Relaxed surfaces of YRh2Si2 (I4/mmm)

Miller indices refer to the conventional cell with roughly a = 4.0 Å, c = 10.0 Å. A slab's termination, or an adsorbate's site, needn't be the most stable one. Unless it was free, the lattice is the bulk crystal's, which may come from another functional.

A (112) slab (12 Rh, 12 Si and 6 Y atoms), relaxed in r2SCAN:
30
Lattice="5.7119 0 0 0 5.7417 0 0 0 28.902" pbc="T T F"
Si 0 3.32 7.7
Y 2.856 4.437 8.282
Rh 1.411 1.6 8.352
Rh 4.301 1.6 8.352
Si 0 5.493 8.795
Si 2.856 1.847 10.129
Rh 1.426 0.032 10.739
Rh 4.286 0.032 10.739
Y 0 2.914 10.699
Si 2.856 3.98 11.351
Si 0 0.427 12.603
Y 2.856 1.485 13.199
Rh 1.427 4.354 13.215
Rh 4.285 4.354 13.215
Si 0 2.545 13.818
Si 2.856 4.736 15.084
Y 0 0.054 15.703
Rh 1.429 2.928 15.687
Rh 4.283 2.928 15.687
Si 2.856 1.113 16.299
Si 0 3.301 17.551
Rh 1.43 1.508 18.163
Rh 4.282 1.508 18.163
Y 2.856 4.367 18.204
Si 0 5.434 18.773
Si 2.856 1.788 20.107
Y 0 2.844 20.62
Rh 1.445 5.681 20.55
Rh 4.267 5.681 20.55
Si 2.856 3.961 21.202

A (100) slab (12 Rh, 12 Si and 6 Y atoms), relaxed in r2SCAN:
30
Lattice="4.0389 0 0 0 9.9621 0 0 0 25.3974" pbc="T T F"
Si 0 3.688 7.566
Si 0 6.274 7.566
Rh 2.019 2.522 7.734
Rh 2.019 7.44 7.734
Y 0 0 7.779
Y 2.019 4.981 9.537
Si 2.019 1.228 9.678
Rh 0 2.483 9.685
Rh 0 7.479 9.685
Si 2.019 8.734 9.678
Y 0 0 11.706
Rh 2.019 2.5 11.692
Si 0 3.758 11.682
Si 0 6.204 11.682
Rh 2.019 7.462 11.692
Si 2.019 1.223 13.715
Rh 0 2.481 13.705
Y 2.019 4.981 13.692
Rh 0 7.481 13.705
Si 2.019 8.739 13.715
Rh 2.019 2.498 15.712
Si 0 3.753 15.72
Si 0 6.209 15.72
Rh 2.019 7.464 15.712
Y 0 0 15.861
Y 2.019 4.981 17.619
Rh 0 2.459 17.663
Rh 0 7.503 17.663
Si 2.019 1.293 17.831
Si 2.019 8.669 17.831

A (116) slab (16 Rh, 16 Si and 8 Y atoms), relaxed in r2SCAN:
40
Lattice="5.7119 0 0 0 9.9106 0 0 0 26.1086" pbc="T T F"
Si 0 3.32 7.821
Rh 1.422 5.121 8.22
Rh 4.29 5.121 8.22
Y 0 0.12 8.266
Si 0 6.986 8.33
Si 2.856 0.601 9.035
Y 2.856 7.539 9.419
Rh 1.452 2.492 9.461
Rh 4.26 2.492 9.461
Si 2.856 4.374 9.879
Si 0 8.098 10.529
Y 0 5.048 10.82
Rh 1.441 0.042 10.923
Rh 4.271 0.042 10.923
Si 0 1.914 11.243
Si 2.856 5.627 11.982
Y 2.856 2.537 12.343
Rh 1.434 7.495 12.338
Rh 4.278 7.495 12.338
Si 2.856 9.368 12.761
Si 0 3.149 13.347
Y 0 0.07 13.766
Rh 1.422 5.022 13.77
Rh 4.29 5.022 13.77
Si 0 6.89 14.127
Si 2.856 0.693 14.865
Rh 1.415 2.565 15.185
Rh 4.297 2.565 15.185
Y 2.856 7.469 15.289
Si 2.856 4.42 15.579
Si 0 8.143 16.229
Rh 1.404 0.114 16.648
Rh 4.308 0.114 16.648
Y 0 4.978 16.689
Si 0 2.006 17.073
Y 2.856 2.487 17.843
Si 2.856 5.532 17.778
Rh 1.434 7.397 17.889
Rh 4.278 7.397 17.889
Si 2.856 9.198 18.287

A (215) slab (16 Rh, 16 Si and 8 Y atoms), relaxed in r2SCAN:
40
Lattice="8.099 0 0 -3.0635 7.4973 0 0 0 25.3366" pbc="T T F"
Rh 3.235 0.068 7.838
Si 5.402 0.767 7.855
Si 1.925 1.996 8.177
Y 2.219 5.112 8.166
Rh 4.151 2.663 8.432
Rh 5.136 5.284 9.108
Si -0.714 5.852 9.077
Y -0.959 2.789 9.315
Si 3.856 7.24 9.456
Rh 1.078 0.374 9.669
Rh 2.056 2.987 10.352
Si 4.331 3.642 10.519
Y 4.076 0.514 10.624
Si 0.743 4.933 10.817
Rh 3.017 5.592 11.003
Rh 7.114 0.658 11.666
Si 1.301 1.298 11.846
Y -2.013 5.692 11.982
Si 5.834 2.611 12.144
Rh 0.017 3.251 12.316
Rh 1.032 5.836 13.021
Si 3.314 6.476 13.193
Y 3.062 3.395 13.355
Si 2.812 0.291 13.491
Rh 5.098 0.932 13.67
Rh 6.131 3.495 14.334
Si 0.306 4.153 14.52
Y 0.037 1.075 14.713
Si 4.817 5.445 14.817
Rh -1.007 6.099 14.985
Rh 3.034 1.215 15.667
Si 5.292 1.846 15.881
Y 2.008 6.297 16.022
Rh 4.013 3.803 16.228
Si 1.764 3.235 16.26
Rh 4.997 6.423 16.905
Y -1.17 3.974 17.171
Si -0.876 7.091 17.16
Si 6.81 0.823 17.481
Rh 0.878 1.522 17.499

A (109) slab (20 Rh, 20 Si and 10 Y atoms), relaxed in r2SCAN with the first 22 atoms held:
50
Lattice="4.0389 0 0 -2.0195 18.8454 0 0 0 27.4673" pbc="T T F"
Rh 2.019 11.082 11.544
Si 0 15.313 11.701
Si 2.019 4.903 11.92
Rh 0 9.134 12.078
Y 2.019 17.583 12.344
Rh 2.019 7.187 12.611
Si 0 11.418 12.769
Si 2.019 1.008 12.988
Rh 0 5.239 13.145
Y 2.019 13.688 13.412
Rh 2.019 3.291 13.679
Si 0 7.522 13.836
Si 0 15.958 14.055
Rh 0 1.344 14.213
Y 2.019 9.793 14.48
Rh 0 18.242 14.746
Si 0 3.627 14.904
Si 0 12.063 15.123
Rh 2.019 16.294 15.28
Y 2.019 5.897 15.547
Rh 0 14.346 15.814
Si 2.019 18.577 15.971
Si 0 1.791 7.842
Rh 0 4.01 8.551
Rh 2.019 2.054 8.926
Si 2.019 16.639 8.861
Rh 0 0.07 9.429
Si 2.019 4.409 9.528
Si 2.019 12.735 9.919
Rh 0 16.947 9.978
Y 0 6.592 10.334
Rh 2.019 14.992 10.513
Si 2.019 0.375 10.596
Si 2.019 8.823 10.871
Rh 0 13.038 11.043
Y 0 2.687 11.245
Si 0 8.188 16.158
Rh 2.019 12.416 16.369
Y 2.019 1.987 16.51
Rh 0 10.483 16.895
Si 2.019 14.715 17.118
Si 0 4.189 17.287
Rh 2.019 8.553 17.362
Y 0 16.897 17.428
Rh 0 6.592 17.922
Rh 2.019 4.655 18.224
Si 2.019 10.823 18.199
Y 0 12.999 18.502
Si 2.019 6.86 19.108
Y 0 9.017 19.507

A (105) slab (12 Rh, 12 Si and 6 Y atoms), relaxed in r2SCAN with the first 12 atoms held:
30
Lattice="4.0389 0 0 -2.0195 11.2591 0 0 0 25.82" pbc="T T F"
Si 0 1.664 11.023
Y 2.019 4.015 11.224
Si 0 6.366 11.425
Rh 0 8.739 11.67
Rh 2.019 6.928 12.564
Si 2.019 9.301 12.809
Y 2.019 0.393 13.011
Si 0 2.744 13.212
Rh 0 5.117 13.457
Rh 2.019 3.305 14.351
Si 2.019 5.678 14.596
Y 0 8.029 14.797
Y 0 0.187 7.931
Si 2.019 2.398 7.893
Rh 2.019 4.731 8.348
Rh 0 2.889 9.002
Si 0 5.361 9.187
Y 2.019 7.666 9.547
Si 0 9.933 9.562
Rh 2.019 1.069 9.933
Rh 2.019 10.527 10.772
Si 2.019 10.418 15.024
Rh 0 1.52 15.252
Rh 0 10.952 16.121
Si 2.019 2.053 16.38
Y 0 4.354 16.477
Si 2.019 6.658 16.832
Rh 2.019 9.093 16.978
Rh 0 7.243 17.71
Si 0 9.554 17.989

A (301) slab (32 Rh, 32 Si and 16 Y atoms), relaxed in r2SCAN:
80
Lattice="4.0389 0 0 0 30.158 0 0 0 25.9735" pbc="T T F"
Y 0 0.215 7.839
Si 0 3.617 8.015
Rh 2.019 2.464 8.102
Rh 0 17.805 8.128
Si 2.019 18.911 8.158
Si 0 6.203 8.355
Si 2.019 21.407 8.459
Rh 2.019 7.334 8.664
Rh 0 22.529 8.776
Y 0 9.898 9.074
Y 2.019 25.069 9.123
Si 2.019 28.563 9.216
Rh 2.019 12.369 9.387
Si 0 13.539 9.367
Rh 0 27.451 9.43
Si 0 16.092 9.738
Si 2.019 0.898 9.859
Rh 0 2.143 10.015
Rh 2.019 17.308 10.003
Y 2.019 4.66 10.166
Y 0 19.824 10.244
Rh 0 7.119 10.604
Rh 2.019 22.285 10.721
Si 2.019 8.369 10.754
Si 0 23.509 10.883
Si 2.019 10.815 11.126
Si 0 25.937 11.225
Rh 0 12.057 11.31
Rh 2.019 27.159 11.368
Y 2.019 14.535 11.548
Y 0 29.564 11.654
Rh 2.019 1.931 11.998
Rh 0 17.008 11.984
Si 0 3.183 12.147
Si 2.019 18.251 12.161
Si 0 5.598 12.427
Si 2.019 20.692 12.498
Rh 2.019 6.838 12.588
Rh 0 21.95 12.688
Y 0 9.295 12.94
Y 2.019 24.447 13.034
Rh 2.019 11.792 13.286
Rh 0 26.904 13.386
Si 0 13.05 13.476
Si 2.019 28.144 13.546
Si 2.019 0.401 13.826
Si 0 15.491 13.812
Rh 0 1.653 13.975
Rh 2.019 16.734 13.99
Y 2.019 4.178 14.319
Y 0 19.207 14.425
Rh 0 6.583 14.605
Si 2.019 7.804 14.749
Rh 2.019 21.685 14.664
Si 0 22.927 14.848
Si 2.019 10.233 15.091
Si 0 25.373 15.219
Rh 0 11.457 15.253
Rh 2.019 26.623 15.369
Y 2.019 13.917 15.729
Y 0 29.082 15.808
Rh 2.019 1.441 15.959
Rh 0 16.434 15.97
Si 0 2.686 16.115
Si 2.019 17.65 16.235
Rh 2.019 6.291 16.544
Si 2.019 20.203 16.606
Rh 0 21.373 16.587
Si 0 5.179 16.758
Y 0 8.673 16.851
Y 2.019 23.844 16.899
Rh 2.019 11.213 17.197
Rh 0 26.408 17.309
Si 0 12.335 17.514
Si 2.019 27.539 17.619
Si 0 14.831 17.815
Rh 2.019 15.937 17.845
Rh 0 1.12 17.871
Si 2.019 30.125 17.959
Y 2.019 3.369 18.135
